Relaxed surfaces of Sr20Ag33 (Cm)

Miller indices refer to the conventional cell with roughly a = 16.4 Å, b = 9.5 Å, c = 18.9 Å, beta = 98.5°. A slab's termination, or an adsorbate's site, needn't be the most stable one. Unless it was free, the lattice is the bulk crystal's, which may come from another functional.

A (31-3) slab (99 Ag and 60 Sr atoms), relaxed in r2SCAN+rVV10 with the first 64 atoms held:
159
Lattice="16.4985 0 0 6.7628 22.1363 0 0 0 27.1508" pbc="T T F"
Ag 17.782 17.593 11.324
Ag 8.168 22.125 11.328
Ag 2.74 4.541 11.435
Ag 5.506 4.524 11.4
Ag 21.885 22.105 11.383
Ag 5.43 13.767 11.708
Ag 8.198 13.825 11.71
Ag 12.317 18.36 11.745
Ag 6.871 0.7 11.839
Ag 9.653 0.734 11.804
Ag 13.748 5.104 11.764
Ag 10.982 5.155 11.847
Ag 9.534 18.338 11.797
Sr 12.545 2.113 12.343
Sr 6.972 10.713 12.278
Sr 11.131 15.286 12.291
Sr 15.238 19.769 12.279
Sr 16.602 6.486 12.438
Sr 15.008 10.517 12.724
Sr 8.086 6.431 12.798
Sr 19.023 14.958 12.786
Sr 6.611 19.426 12.849
Sr 3.965 1.78 12.853
Ag 4.101 11.942 13.309
Ag 5.432 16.325 13.33
Ag 8.211 16.36 13.283
Ag 12.312 20.859 13.332
Ag 6.891 3.273 13.442
Ag 9.654 3.325 13.437
Ag 17.828 11.987 13.379
Ag 9.53 20.838 13.385
Ag 9.576 12.501 13.713
Ag 12.338 12.518 13.694
Ag 16.459 17.095 13.748
Ag 1.406 3.835 13.774
Ag 15.132 3.798 13.781
Ag 5.497 8.254 13.775
Ag 13.676 17.072 13.805
Ag 17.784 21.569 13.847
Ag 20.563 21.61 13.803
Sr 11.08 9.413 14.335
Sr 15.247 14.029 14.282
Sr 19.38 18.511 14.291
Sr 16.716 0.839 14.36
Sr 4.272 5.287 14.433
Sr 19.058 9.28 14.683
Sr 8.115 0.499 14.834
Sr 6.66 13.679 14.797
Sr 12.345 5.129 14.858
Sr 10.751 18.162 14.851
Ag 5.465 10.63 15.341
Ag 8.242 10.677 15.312
Ag 9.57 15.061 15.332
Ag 12.351 15.099 15.299
Ag 16.455 19.593 15.336
Ag 11.027 2.01 15.443
Ag 13.793 1.992 15.408
Ag 13.673 19.574 15.391
Ag 13.717 11.236 15.716
Ag 16.485 11.293 15.718
Ag 5.537 2.572 15.772
Ag 17.821 15.806 15.805
Ag 20.604 15.829 15.753
Ag 8.204 20.339 15.812
Ag 13.676 16.485 7.885
Ag 16.367 16.501 7.94
Ag 17.784 20.922 7.942
Ag 20.477 20.986 7.948
Ag 15.142 3.181 7.969
Sr 0.237 0.185 8.297
Sr 15.212 13.377 8.293
Sr 19.38 17.77 8.261
Ag 1.211 3.852 8.362
Sr 4.299 4.658 8.404
Ag 2.972 8.699 8.545
Sr 8.155 8.812 8.58
Sr 6.654 12.943 8.827
Sr 10.72 17.483 8.767
Sr 14.821 21.874 8.824
Sr 12.249 4.215 8.852
Sr 16.262 8.819 8.87
Ag 13.72 1.273 9.32
Ag 5.316 10.027 9.318
Ag 12.275 14.594 9.301
Ag 16.398 18.957 9.267
Ag 10.932 1.249 9.383
Ag 15.298 5.691 9.433
Ag 9.499 14.582 9.42
Ag 13.599 18.922 9.35
Ag 18.137 6.336 9.479
Ag 6.893 6.212 9.738
Ag 17.839 15.015 9.685
Ag 20.59 15.084 9.739
Ag 2.72 1.995 9.786
Ag 5.513 2.015 9.843
Ag 9.679 6.335 9.774
Ag 13.836 10.766 9.805
Ag 21.939 19.582 9.764
Ag 8.209 19.66 9.787
Sr 19.293 11.837 10.279
Sr 6.977 16.594 10.274
Sr 11.1 21.089 10.306
Sr 8.443 3.369 10.367
Sr 12.528 7.804 10.581
Sr 10.8 11.8 10.609
Sr 14.882 16.229 10.813
Sr 18.979 20.674 10.85
Sr 16.289 2.952 10.938
Sr 4.198 7.585 11.086
Ag 13.669 13.18 11.275
Ag 16.465 13.213 11.283
Ag 20.566 17.633 11.258
Ag 2.767 2.584 15.846
Ag 21.92 20.296 15.878
Sr 14.942 8.191 16.01
Sr 19.476 12.844 16.161
Sr 7.007 17.26 16.288
Sr 11.104 21.696 16.316
Sr 8.394 3.961 16.496
Sr 6.791 8.014 16.662
Sr 16.442 3.936 16.84
Sr 10.789 12.449 16.757
Sr 14.891 16.847 16.83
Sr 19.008 21.335 16.856
Ag 13.725 13.793 17.271
Ag 16.529 13.802 17.333
Ag 17.781 18.273 17.347
Ag 15.14 0.701 17.392
Ag 9.548 9.53 17.395
Ag 12.323 9.607 17.44
Ag 20.55 18.353 17.375
Ag 1.392 0.785 17.451
Ag 17.531 9.376 17.601
Ag 9.726 1.211 17.724
Ag 3.912 10.098 17.703
Ag 6.949 1.204 17.791
Ag 13.869 5.708 17.796
Ag 5.502 14.535 17.82
Ag 8.291 14.564 17.751
Ag 12.392 19.021 17.789
Ag 9.593 18.982 17.868
Sr 12.57 2.827 18.304
Sr 3.002 6.984 18.312
Sr 6.957 11.612 18.296
Sr 11.167 16.069 18.311
Ag 16.357 6.926 18.443
Sr 15.282 20.449 18.373
Sr 10.979 6.971 18.518
Ag 18.033 11.854 18.66
Sr 4.071 2.462 18.768
Sr 14.913 11.232 18.763
Sr 18.992 15.611 18.827
Sr 6.619 20.166 18.877
Ag 13.986 8.15 19.09
Ag 4.055 12.627 19.155
Ag 5.513 16.958 19.2
Ag 8.204 17.021 19.197
Ag 9.645 21.453 19.186
Ag 12.333 21.464 19.244

A (111) slab (66 Ag and 40 Sr atoms), relaxed in r2SCAN+rVV10 with the first 44 atoms held:
106
Lattice="9.4818 0 0 2.4167 21.053 0 0 0 30.2219" pbc="T T F"
Ag 7.139 20.627 11.927
Ag 4.723 11.865 12.035
Ag 9.444 19.236 12.719
Sr 6.908 4.976 13.031
Ag 7.056 10.657 12.957
Sr 6.764 17.375 13.109
Ag 4.703 20.01 13.116
Sr 2.53 4.786 13.241
Ag 4.721 2.27 13.31
Sr 4.464 8.683 13.339
Ag 2.318 11.269 13.265
Ag 4.742 14.55 13.441
Sr 2.685 17.186 13.444
Sr 9.647 8.517 13.457
Ag 9.454 2.816 13.588
Ag 9.488 15.317 13.835
Ag 2.31 1.604 14.495
Ag 2.306 13.927 14.626
Ag 7.036 2.263 14.827
Sr 11.523 20.725 14.868
Ag 7.049 14.714 15.033
Sr 9.133 12.072 15.058
Ag 9.483 17.952 15.189
Sr 7.402 20.586 15.182
Ag 7.078 9.312 15.377
Sr 4.999 11.926 15.36
Ag 4.739 18.741 15.589
Ag 2.316 9.973 15.709
Ag 7.042 17.348 16.384
Ag 4.66 8.774 16.612
Sr 4.442 3.104 16.665
Sr 9.663 2.939 16.825
Sr 4.363 15.476 16.772
Ag 2.307 18.111 16.782
Ag 9.389 9.316 16.893
Ag 2.317 0.38 16.978
Sr 2.105 6.828 17.052
Ag 2.342 12.664 17.102
Sr 9.762 15.296 17.113
Sr 7.177 6.575 17.226
Ag 7.064 1.012 17.306
Ag 7.083 13.43 17.502
Ag 11.81 20.806 18.184
Ag 9.391 12.038 18.297
Sr 4.513 15.716 7.776
Ag 2.452 18.417 7.755
Sr 9.798 15.64 8.019
Ag 2.429 13.212 8.221
Ag 7.316 1.602 8.489
Ag 7.143 13.888 8.547
Ag 11.839 20.978 9.001
Ag 9.46 12.573 9.272
Sr 9.27 6.684 9.418
Sr 9.177 19.302 9.443
Ag 4.845 0.934 9.521
Sr 4.913 6.459 9.467
Ag 4.757 13.093 9.624
Ag 7.147 4.134 9.709
Sr 6.903 10.56 9.719
Ag 7.161 16.539 9.665
Sr 5.063 19.093 9.789
Sr 2.509 10.333 9.997
Ag 2.351 4.742 10.077
Ag 2.413 17.121 10.157
Ag 4.709 3.485 10.827
Ag 4.763 15.853 10.972
Sr 2.014 1.568 11.126
Ag 9.424 4.098 11.198
Ag 2.358 7.322 11.227
Ag 9.439 16.615 11.339
Sr 2.079 13.99 11.379
Ag 2.404 19.843 11.529
Sr 7.381 1.387 11.576
Ag 9.459 11.305 11.737
Sr 7.401 13.857 11.715
Ag 4.646 0.375 18.522
Sr 9.123 18.837 18.496
Ag 7.045 3.568 18.613
Sr 6.735 10.229 18.634
Ag 4.643 12.832 18.689
Sr 4.978 18.676 18.828
Ag 7.088 16.058 18.883
Ag 4.665 7.609 19.07
Sr 2.595 10.082 19.057
Ag 2.285 16.814 19.25
Ag 9.386 8.132 19.387
Ag 4.632 15.545 20.061
Ag 2.271 6.987 20.225
Sr 2.082 1.203 20.268
Sr 1.98 13.581 20.43
Sr 4.792 4.876 20.536
Ag 6.956 7.507 20.543
Ag 9.366 16.128 20.546
Sr 7.224 1.017 20.597
Sr 9.186 5.108 20.557
Ag 2.296 19.54 20.581
Ag 9.264 10.679 20.702
Sr 7.347 13.365 20.772
Ag 7.061 20.077 20.948
Ag 4.67 11.69 21.209
Ag 6.791 10.048 21.733
Ag 9.385 18.759 21.67
Ag 4.614 19.415 22.007
Sr 6.732 17.014 22.21
Ag 4.592 14.246 22.464
Sr 2.529 16.938 22.458

A (20-3) slab (66 Ag and 40 Sr atoms), relaxed in r2SCAN+rVV10 with the first 49 atoms held:
106
Lattice="9.5472 0 0 -4.7736 28.7406 0 0 0 24.7139" pbc="T T F"
Ag 0 28.178 10.119
Ag 4.774 28.179 10.106
Ag -2.387 22.584 10.352
Ag 2.387 22.584 10.352
Ag 4.774 16.961 10.631
Ag 0 16.906 10.682
Sr 2.44 8.249 10.764
Sr 7.107 8.249 10.764
Ag 4.774 5.998 10.93
Ag 0 6.074 10.865
Ag 2.384 0.526 11.035
Ag 7.163 0.526 11.035
Sr 4.774 2.742 11.029
Sr 0 2.758 11.034
Ag 0 23.661 11.294
Ag 4.774 23.662 11.292
Sr -2.389 25.924 11.282
Sr 2.389 25.924 11.282
Sr 0 20.328 11.453
Sr 4.774 20.321 11.48
Ag -2.382 17.995 11.562
Ag 2.382 17.995 11.562
Sr 2.454 14.561 11.679
Sr 7.094 14.561 11.679
Sr 4.774 11.007 13.035
Sr 0 11.063 13.082
Ag 4.774 7.619 13.194
Ag 0 7.653 13.164
Sr 2.371 5.316 13.256
Sr 7.176 5.316 13.256
Ag 2.386 1.981 13.434
Ag 7.161 1.981 13.434
Sr 4.774 28.461 13.44
Sr 0 28.456 13.45
Sr -2.402 22.898 13.703
Sr 2.402 22.898 13.703
Ag 0 25.113 13.69
Ag 4.774 25.12 13.694
Ag -2.394 19.625 13.819
Ag 2.394 19.625 13.819
Ag 4.774 14.095 13.999
Sr 0 17.444 13.962
Sr 4.774 17.372 13.968
Ag 2.386 8.713 14.069
Ag 7.162 8.713 14.069
Ag 0 3.063 14.377
Ag 4.774 3.061 14.373
Ag -2.383 26.206 14.613
Ag 2.383 26.206 14.613
Sr 0 4.762 7.758
Sr 4.774 4.786 7.805
Sr -2.386 27.898 7.859
Sr 2.386 27.898 7.859
Ag 0 1.388 8.05
Ag 4.774 1.396 8.06
Sr 0 22.3 8.098
Sr 4.774 22.3 8.101
Sr -2.369 16.777 8.333
Sr 2.369 16.777 8.333
Ag -2.386 24.532 8.311
Ag 2.386 24.532 8.311
Ag 4.774 18.929 8.546
Ag 2.375 13.46 8.63
Ag 7.172 13.46 8.63
Ag 0 18.919 8.585
Ag 2.386 2.541 8.68
Ag 7.162 2.541 8.68
Ag 0 7.964 8.734
Sr 0 11.302 8.731
Sr 4.774 11.421 8.713
Ag 0 25.676 8.949
Ag 4.774 25.674 8.949
Ag 4.774 14.623 9.209
Ag -2.391 20.075 9.188
Ag 2.391 20.075 9.188
Ag 0 14.533 9.361
Ag 2.386 4.982 9.953
Ag 7.161 4.982 9.953
Ag 0 20.669 14.756
Ag 4.774 20.653 14.784
Ag 0 5.567 15.546
Ag 4.774 5.573 15.518
Ag 2.39 11.041 15.465
Ag 7.157 11.041 15.465
Ag -2.388 28.712 15.777
Ag 2.388 28.712 15.777
Sr -2.324 14.264 16.037
Sr 2.324 14.264 16.037
Ag 0 12.131 16.135
Ag 4.774 12.205 16.064
Ag 0 23.097 16.053
Ag 4.774 23.078 16.08
Ag 2.39 6.718 16.152
Ag 7.158 6.718 16.152
Ag 0 1.113 16.417
Ag 4.774 1.114 16.419
Sr 0 8.844 16.409
Sr 4.774 8.87 16.411
Sr 2.387 3.346 16.63
Sr 7.16 3.346 16.63
Ag -2.389 24.245 16.669
Ag 2.389 24.245 16.669
Sr -2.375 20.834 16.93
Sr 2.375 20.834 16.93
Sr 0 26.484 16.862
Sr 4.774 26.487 16.86

A (11-2) slab (66 Ag and 40 Sr atoms), relaxed in r2SCAN+rVV10 with the first 36 atoms held:
106
Lattice="9.4818 0 0 -2.5209 24.0509 0 0 0 28.1909" pbc="T T F"
Sr 6.746 15.792 11.921
Ag -0.093 13.784 11.995
Sr 2.585 16.042 12.177
Ag -0.065 17.923 12.231
Ag 4.66 13.308 12.378
Ag 0.047 0.124 12.48
Ag 2.243 19.445 12.724
Sr -0.443 21.343 12.731
Sr 4.955 21.582 13.033
Ag 2.269 23.486 13.033
Ag 2.389 5.625 13.339
Ag 6.981 18.755 13.28
Ag 7.093 0.962 13.524
Sr 4.431 2.853 13.579
Sr 0.31 3.084 13.833
Ag 7.123 5.069 13.784
Ag 2.352 0.286 14.072
Ag -0.083 15.551 14.119
Sr 2.105 12.923 14.335
Ag -0.041 6.451 14.4
Sr 6.908 8.498 14.404
Ag 4.663 15.07 14.518
Sr 7.177 12.98 14.636
Sr 2.53 8.613 14.663
Ag 4.718 5.919 14.845
Ag 2.277 21.184 14.896
Ag 6.993 16.435 15.161
Sr 4.327 18.4 15.152
Sr 0.192 18.617 15.407
Ag 7.018 20.509 15.436
Ag 2.25 15.906 15.597
Ag 7.128 2.711 15.685
Ag -0.16 22.036 15.934
Sr 6.633 23.941 15.933
Sr 5.075 0.12 16.24
Ag 2.391 2.026 16.245
Ag 4.703 10.136 7.982
Ag 4.696 1.24 8.062
Sr 2.219 3.437 8.137
Sr 7.068 7.933 8.078
Ag -0.038 10.078 8.073
Sr 7.278 3.446 8.294
Sr 2.344 7.943 8.38
Ag 0.141 0.681 8.523
Sr -0.215 13.359 8.687
Ag 7.106 15.853 8.7
Ag 2.331 11.199 8.812
Sr 4.878 13.459 8.859
Ag 7.065 10.957 9.065
Ag 2.334 15.365 9.13
Ag -0.025 21.435 9.446
Sr 2.059 18.809 9.488
Ag 4.666 16.767 9.552
Sr 7.3 19.025 9.787
Ag 4.689 20.89 9.953
Ag -0.057 16.268 10.074
Ag 4.767 2.923 10.221
Ag 7.003 22.418 10.228
Sr 6.848 0.204 10.337
Ag 0.028 2.517 10.534
Sr 2.687 0.461 10.635
Ag 2.32 12.981 10.894
Ag 2.265 21.741 10.912
Ag 2.359 3.82 11.247
Sr -0.231 5.857 11.18
Sr 4.527 10.296 11.18
Sr 4.962 5.958 11.345
Sr 0.103 10.351 11.274
Ag 7.062 12.521 11.289
Ag 2.305 7.861 11.576
Ag 7.116 3.28 11.658
Ag 4.684 18.577 11.66
Ag 4.586 21.388 16.522
Ag -0.033 8.061 16.641
Sr 2.075 5.417 16.744
Ag 4.708 3.455 16.806
Sr 7.345 5.645 17.009
Ag 4.709 7.635 16.997
Ag -0.048 2.895 17.317
Ag 6.986 18.131 17.295
Sr 4.512 11 17.483
Sr -0.326 15.417 17.523
Sr 0.12 11.073 17.627
Ag 7.049 8.902 17.718
Sr 4.872 15.518 17.72
Ag 2.279 17.643 17.778
Ag 7.015 12.986 17.947
Ag 2.308 8.49 18.072
Ag -0.157 23.711 18.092
Ag 4.606 19.048 18.238
Sr 1.99 20.98 18.393
Ag -0.169 18.57 18.638
Sr 7.206 21.167 18.631
Ag 4.601 23.224 18.622
Ag 4.697 5.217 18.899
Ag -0.025 0.579 19.018
Sr 6.852 2.494 19.231
Ag -0.027 4.767 19.387
Ag 4.673 0.097 19.47
Sr 2.563 2.673 19.464
Ag 7.003 10.8 19.681
Ag 2.311 6.149 19.822
Ag 2.348 10.418 19.993
Sr -0.243 8.078 20.085
Ag 7.02 5.716 20.238
Sr 4.864 8.198 20.239
